Relaxed structures: Ir(111) on HfO2(−111) (baddeleyite structure)

The metal film is strained to fit the substrate, and the learned potential PET-MAD placed it. DFT then relaxed the substrate's upper half and the film's two nearest planes, with the rest of the film rigid.

The substrate's slab alone (12 Hf and 24 O atoms), relaxed in r2SCAN+rVV10:
36
Lattice="6.7021 0 0 3.222 6.5133 0 0 0 28.3045" pbc="T T F"
O 1.703 1.589 5.5
O 4.651 2.442 5.941
O 3.186 5.781 6.031
Hf 6.648 1.502 6.378
O 6.795 3.618 6.38
Hf 4.805 4.388 6.647
O 6.168 5.974 6.684
Hf 3.057 1.513 6.936
Hf 8.106 5.097 6.925
O 2.854 3.661 7.434
O 5.052 0.548 7.64
O 1.117 1.445 7.983
O 5.04 4.091 8.615
O 7.821 4.788 8.985
O 3.332 1.727 9.221
Hf 3.088 3.913 9.527
O 3.292 5.942 9.63
Hf 4.828 0.315 9.787
Hf 1.358 0.984 9.957
O 6.114 1.894 10.105
Hf 6.303 3.931 10.23
O 6.098 6.084 10.524
O 1.585 3.031 10.762
O 4.363 3.739 11.138
O 8.297 6.378 11.766
O 1.143 0.753 12.1
O 6.553 4.163 12.325
Hf 8.009 2.723 12.814
Hf 6.361 6.307 12.821
O 3.243 1.847 13.067
Hf 4.604 3.433 13.105
O 2.615 4.203 13.366
Hf 9.47 6.32 13.368
O 6.228 2.035 13.71
O 4.759 5.381 13.813
O 7.714 6.234 14.253

The strained film alone (28 Ir atoms), relaxed in r2SCAN+rVV10:
28
Lattice="6.7021 0 0 3.222 6.5133 0 0 0 28.3045" pbc="T T F"
Ir 4.134 0.586 16.439
Ir 6.51 1.516 16.439
Ir 2.183 2.446 16.439
Ir 4.558 3.377 16.439
Ir 6.933 4.307 16.439
Ir 2.606 5.238 16.439
Ir 4.981 6.168 16.439
Ir 5.617 0.235 18.627
Ir 1.29 1.166 18.627
Ir 3.665 2.096 18.627
Ir 6.04 3.027 18.627
Ir 8.415 3.957 18.627
Ir 4.088 4.888 18.627
Ir 6.464 5.818 18.627
Ir 2.763 0.827 20.805
Ir 5.138 1.757 20.805
Ir 7.513 2.688 20.805
Ir 3.187 3.618 20.805
Ir 5.562 4.549 20.805
Ir 7.937 5.479 20.805
Ir 3.61 6.41 20.805
Ir 4.205 0.517 23.019
Ir 6.58 1.447 23.019
Ir 2.254 2.377 23.019
Ir 4.629 3.308 23.019
Ir 7.004 4.238 23.019
Ir 2.677 5.169 23.019
Ir 5.052 6.099 23.019
